Relaxed crystal structures

Li2PbSiS4 (I-42m), relaxed in r2SCAN:
{"group": "I-42m", "cell": {"a": 6.466, "c": 7.804}, "sites": [["Li", "4d", 0, 0.5, 0.25], ["Pb", "2a", 0, 0, 0], ["Si", "2b", 0, 0, 0.5], ["S", "8i", 0.1906, 0.1906, 0.3432]]}
